Relaxed surfaces of SnHfO4 (Pmmm)

Miller indices refer to the conventional cell with roughly a = 34.0 Å, b = 6.8 Å, c = 3.2 Å. A slab's termination, or an adsorbate's site, needn't be the most stable one. Unless it was free, the lattice is the bulk crystal's, which may come from another functional.

A (100) slab (10 Hf, 40 O and 10 Sn atoms), relaxed in r2SCAN with the first 46 atoms held:
60
Lattice="3.2103 0 0 0 6.7917 0 0 0 48.1866" pbc="T T F"
Sn 1.605 0 12.165
O 1.605 2.078 12.162
Sn 0 3.396 12.161
O 1.605 4.714 12.162
O 0 0 13.47
O 0 3.396 14.217
Sn 0 0 15.53
O 1.605 1.32 15.529
Sn 1.605 3.396 15.519
O 1.605 5.472 15.529
O 0 3.396 16.837
O 0 0 17.588
Hf 1.605 0 18.92
O 1.605 2.074 18.928
Hf 0 3.396 18.93
O 1.605 4.717 18.928
O 0 0 20.255
O 0 3.396 21.016
Hf 0 0 22.346
O 1.605 1.324 22.347
O 1.605 5.468 22.347
Hf 1.605 3.396 22.351
O 0 3.396 23.688
O 0 0 24.435
Hf 1.605 0 25.774
O 1.605 2.072 25.774
Hf 0 3.396 25.774
O 1.605 4.72 25.774
O 0 0 27.113
O 0 3.396 27.861
Hf 0 0 29.203
O 1.605 1.324 29.202
Hf 1.605 3.396 29.198
O 1.605 5.468 29.202
O 0 3.396 30.532
O 0 0 31.294
Hf 1.605 0 32.629
O 1.605 2.074 32.62
Hf 0 3.396 32.619
O 1.605 4.717 32.62
O 0 0 33.961
O 0 3.396 34.711
Sn 0 0 36.018
O 1.605 1.32 36.019
Sn 1.605 3.396 36.029
O 1.605 5.472 36.019
O 0 3.396 7.487
O 1.605 1.255 8.635
O 1.605 5.536 8.635
Sn 1.605 3.396 8.654
Sn 0 0 8.865
O 0 3.396 10.101
O 0 0 10.861
O 0 3.396 37.335
O 0 0 38.079
Sn 0 3.396 39.329
Sn 1.605 0 39.528
O 1.605 2.14 39.557
O 1.605 4.651 39.557
O 0 0 40.695

A (100) slab (10 Hf, 40 O and 10 Sn atoms), relaxed in r2SCAN with the first 46 atoms held:
60
Lattice="3.2103 0 0 0 6.7917 0 0 0 48.1988" pbc="T T F"
Sn 0 0 12.169
O 1.605 1.317 12.169
Sn 1.605 3.396 12.169
O 1.605 5.474 12.169
O 0 3.396 13.47
O 0 0 14.229
Sn 1.605 0 15.532
O 1.605 2.078 15.529
Sn 0 3.396 15.528
O 1.605 4.714 15.529
O 0 0 16.837
O 0 3.396 17.584
Sn 0 0 18.897
O 1.605 1.32 18.896
Sn 1.605 3.396 18.886
O 1.605 5.472 18.896
O 0 3.396 20.204
O 0 0 20.955
Hf 1.605 0 22.287
O 1.605 2.074 22.295
Hf 0 3.396 22.297
O 1.605 4.717 22.295
O 0 0 23.622
O 0 3.396 24.383
Hf 0 0 25.713
O 1.605 1.324 25.714
Hf 1.605 3.396 25.718
O 1.605 5.468 25.714
O 0 3.396 27.055
O 0 0 27.802
Hf 1.605 0 29.141
O 1.605 2.072 29.141
Hf 0 3.396 29.141
O 1.605 4.72 29.141
O 0 0 30.48
O 0 3.396 31.228
Hf 0 0 32.57
O 1.605 1.324 32.569
Hf 1.605 3.396 32.565
O 1.605 5.468 32.569
O 0 3.396 33.899
O 0 0 34.661
Hf 1.605 0 35.996
O 1.605 2.074 35.987
Hf 0 3.396 35.986
O 1.605 4.717 35.987
O 0 0 7.494
O 1.605 2.141 8.638
O 1.605 4.651 8.638
Sn 1.605 0 8.661
Sn 0 3.396 8.867
O 0 0 10.108
O 0 3.396 10.864
O 0 0 37.332
O 0 3.396 38.069
Sn 0 0 39.325
Sn 1.605 3.396 39.543
O 1.605 1.256 39.554
O 1.605 5.535 39.554
O 0 3.396 40.709

A (510) slab (30 Hf, 120 O and 30 Sn atoms), relaxed in r2SCAN with the first 80 atoms held:
180
Lattice="3.2103 0 0 0 48.0155 0 0 0 28.9685" pbc="T T F"
O 1.605 0.906 11.848
O 1.605 5.731 11.825
O 1.605 10.555 11.802
O 1.605 15.372 11.783
O 1.605 20.176 11.779
O 1.605 24.957 11.797
O 1.605 29.734 11.82
O 1.605 34.511 11.845
O 1.605 39.295 11.865
O 1.605 44.101 11.863
O 0 8.143 12.343
O 0 12.961 12.325
O 0 17.787 12.302
O 0 22.572 12.318
O 0 27.345 12.346
O 0 3.319 12.364
O 0 32.124 12.369
O 0 36.906 12.389
O 0 41.688 12.408
O 0 46.506 12.392
Hf 1.605 16.845 13.243
Sn 1.605 21.651 13.239
Hf 1.605 2.374 13.31
Hf 1.605 7.196 13.29
Hf 1.605 12.018 13.269
Sn 1.605 26.424 13.268
Sn 1.605 31.204 13.29
Sn 1.605 35.983 13.312
Sn 1.605 40.756 13.34
Hf 1.605 45.562 13.336
O 0 6.249 14.237
O 0 11.073 14.215
O 0 15.902 14.188
O 0 20.719 14.171
O 0 25.501 14.191
O 0 30.283 14.21
O 0 35.062 14.233
O 0 1.43 14.254
O 0 39.836 14.261
O 0 44.621 14.278
O 1.605 13.486 14.732
O 1.605 18.306 14.716
O 1.605 23.112 14.714
O 1.605 27.896 14.735
O 1.605 3.837 14.778
O 1.605 8.661 14.754
O 1.605 32.674 14.759
O 1.605 37.451 14.783
O 1.605 42.232 14.801
O 1.605 47.035 14.796
Sn 0 24.045 15.648
Hf 0 4.772 15.714
Hf 0 9.598 15.69
Hf 0 14.423 15.667
Hf 0 19.24 15.651
Sn 0 28.829 15.666
Sn 0 33.605 15.69
Sn 0 38.382 15.715
Sn 0 43.166 15.733
Hf 0 47.971 15.73
O 1.605 5.709 16.649
O 1.605 10.534 16.627
O 1.605 15.358 16.603
O 1.605 20.175 16.585
O 1.605 24.979 16.58
O 1.605 29.76 16.598
O 1.605 34.537 16.622
O 1.605 39.315 16.646
O 1.605 0.889 16.665
O 1.605 44.099 16.667
O 0 12.946 17.144
O 0 17.765 17.127
O 0 22.59 17.103
O 0 27.375 17.12
O 0 32.149 17.148
O 0 3.294 17.193
O 0 8.123 17.166
O 0 36.927 17.171
O 0 41.709 17.19
O 0 46.492 17.209
O 0 12.695 7.441
O 0 17.54 7.401
O 0 22.31 7.437
O 0 3.047 7.493
O 0 7.875 7.469
O 0 27.103 7.457
O 0 31.874 7.48
O 0 36.655 7.509
O 0 41.404 7.542
O 0 46.255 7.511
Hf 1.605 12.124 8.436
Sn 1.605 16.947 8.436
Hf 1.605 2.465 8.488
Hf 1.605 7.289 8.462
Sn 1.605 21.718 8.471
Sn 1.605 26.507 8.489
Sn 1.605 31.285 8.515
Sn 1.605 36.057 8.543
Hf 1.605 40.833 8.541
Hf 1.605 45.669 8.503
O 0 6.103 9.327
O 0 10.947 9.319
O 0 15.827 9.324
O 0 20.6 9.329
O 0 25.382 9.34
O 0 1.274 9.351
O 0 30.154 9.362
O 0 34.911 9.371
O 0 39.646 9.383
O 0 44.471 9.359
O 1.605 8.62 9.938
O 1.605 13.479 9.902
O 1.605 3.79 9.966
O 1.605 18.285 9.954
O 1.605 23.068 9.978
O 1.605 27.84 10.009
O 1.605 32.61 10.039
O 1.605 42.163 10.016
O 1.605 46.979 9.992
O 1.605 37.353 10.082
Hf 0 4.804 10.885
Hf 0 9.625 10.86
Hf 0 14.447 10.857
Sn 0 19.253 10.856
Sn 0 24.041 10.869
Sn 0 28.821 10.896
Sn 0 33.6 10.92
Sn 0 38.373 10.933
Hf 0 43.184 10.918
Hf 0 47.998 10.909
Sn 1.605 26.456 18.016
Hf 1.605 7.207 18.123
Hf 1.605 12.035 18.103
Hf 1.605 16.86 18.085
Hf 1.605 21.685 18.058
Sn 1.605 31.222 18.054
Sn 1.605 35.997 18.076
Sn 1.605 40.775 18.096
Sn 1.605 45.55 18.126
Hf 1.605 2.37 18.162
O 0 25.47 18.938
O 0 30.23 18.936
O 0 6.206 19.044
O 0 11.028 19.022
O 0 15.848 19.003
O 0 20.671 18.968
O 0 35.011 18.962
O 0 39.794 18.985
O 0 44.573 19.021
O 0 1.36 19.052
O 1.605 13.346 19.645
O 1.605 18.17 19.625
O 1.605 22.978 19.609
O 1.605 27.759 19.571
O 1.605 32.535 19.605
O 1.605 37.317 19.624
O 1.605 42.097 19.644
O 1.605 3.7 19.697
O 1.605 8.526 19.663
O 1.605 46.888 19.662
Sn 0 28.884 20.437
Hf 0 4.894 20.541
Hf 0 9.718 20.517
Hf 0 14.542 20.5
Hf 0 19.374 20.472
Hf 0 24.184 20.459
Sn 0 33.661 20.463
Sn 0 38.439 20.483
Sn 0 43.208 20.511
Sn 0 47.996 20.529
O 1.605 24.784 21.432
O 1.605 5.496 21.528
O 1.605 10.317 21.503
O 1.605 15.138 21.485
O 1.605 19.972 21.454
O 1.605 29.453 21.479
O 1.605 34.237 21.504
O 1.605 39.019 21.524
O 1.605 0.557 21.579
O 1.605 43.786 21.555

A (110) slab (20 Hf, 80 O and 20 Sn atoms), relaxed in r2SCAN with the first 54 atoms held:
120
Lattice="3.2103 0 0 0 34.6183 0 0 0 29.5987" pbc="T T F"
O 0 7.213 11.892
O 0 24.67 11.863
Hf 1.605 23.364 12.124
Sn 1.605 5.921 12.151
O 0 4.644 12.406
O 0 22.055 12.386
Sn 0 2.628 12.81
O 1.605 9.523 12.778
O 1.605 13.023 12.843
Hf 0 20.005 12.796
O 1.605 26.948 12.753
O 1.605 30.398 12.836
O 0 0.61 13.213
O 0 17.956 13.206
Hf 1.605 16.643 13.469
Sn 1.605 33.952 13.469
O 0 15.33 13.731
O 0 32.676 13.724
O 1.605 2.887 14.102
Hf 0 13.281 14.141
O 1.605 20.263 14.094
Sn 0 30.658 14.128
O 1.605 6.338 14.184
O 1.605 23.763 14.16
O 0 28.642 14.531
O 0 11.231 14.552
Hf 1.605 9.921 14.814
Sn 1.605 27.365 14.787
O 0 26.072 15.045
O 0 8.616 15.075
O 1.605 13.542 15.439
O 1.605 30.916 15.42
Sn 0 6.598 15.479
O 1.605 17.049 15.5
Hf 0 24.021 15.456
O 1.605 34.36 15.507
O 0 4.578 15.883
O 0 21.975 15.865
Sn 1.605 3.298 16.139
Hf 1.605 20.666 16.127
O 0 2.02 16.394
O 0 19.355 16.389
Sn 0 0 16.799
O 1.605 6.856 16.773
O 1.605 10.337 16.846
Hf 0 17.309 16.799
O 1.605 24.281 16.751
O 1.605 27.762 16.824
O 0 15.263 17.208
O 0 32.598 17.203
Hf 1.605 13.952 17.47
Sn 1.605 31.32 17.458
O 0 12.644 17.732
O 0 30.041 17.715
O 1.605 22.498 7.519
O 1.605 5.513 7.585
O 0 27.295 7.698
Sn 1.605 26.165 8.176
O 0 24.812 8.333
Hf 0 22.718 8.629
Sn 0 5.335 8.76
O 0 3.234 8.948
O 1.605 15.703 8.859
O 1.605 33.098 8.872
O 0 20.569 9.031
Sn 1.605 2.039 9.541
O 0 18.068 9.531
Hf 1.605 19.389 9.529
O 0 0.785 9.563
Hf 0 15.974 9.961
Sn 0 33.274 10.023
O 1.605 5.43 10.14
O 1.605 22.933 10.147
O 1.605 8.923 10.187
O 1.605 26.52 10.197
O 0 13.851 10.431
O 0 31.162 10.388
O 0 11.347 10.879
Hf 1.605 12.661 10.909
Sn 1.605 29.983 10.893
O 0 28.701 10.955
Hf 0 9.234 11.308
O 1.605 33.563 11.439
O 1.605 2.397 11.499
O 1.605 16.25 11.465
O 1.605 19.742 11.455
Sn 0 26.634 11.479
O 1.605 0.232 18.107
Hf 0 10.681 18.118
O 1.605 17.576 18.129
O 1.605 21.061 18.128
O 1.605 3.683 18.167
Sn 0 28.025 18.242
Sn 1.605 7.258 18.723
O 0 8.55 18.668
Hf 1.605 24.637 18.686
O 0 25.945 18.674
O 0 6.073 19.216
O 0 23.456 19.173
O 1.605 10.787 19.442
O 1.605 14.335 19.442
O 1.605 28.316 19.401
O 1.605 31.833 19.465
Sn 0 3.964 19.585
Hf 0 21.328 19.639
O 0 1.836 20.039
Sn 1.605 0.58 20.068
Hf 1.605 17.912 20.061
O 0 19.242 20.066
O 0 16.731 20.513
O 1.605 4.14 20.736
O 1.605 21.605 20.737
O 0 34.009 20.666
Sn 0 31.904 20.845
Hf 0 14.575 20.986
O 0 12.532 21.347
Hf 1.605 11.123 21.432
O 0 10.046 21.914
O 1.605 31.721 22.019
O 1.605 14.892 22.071
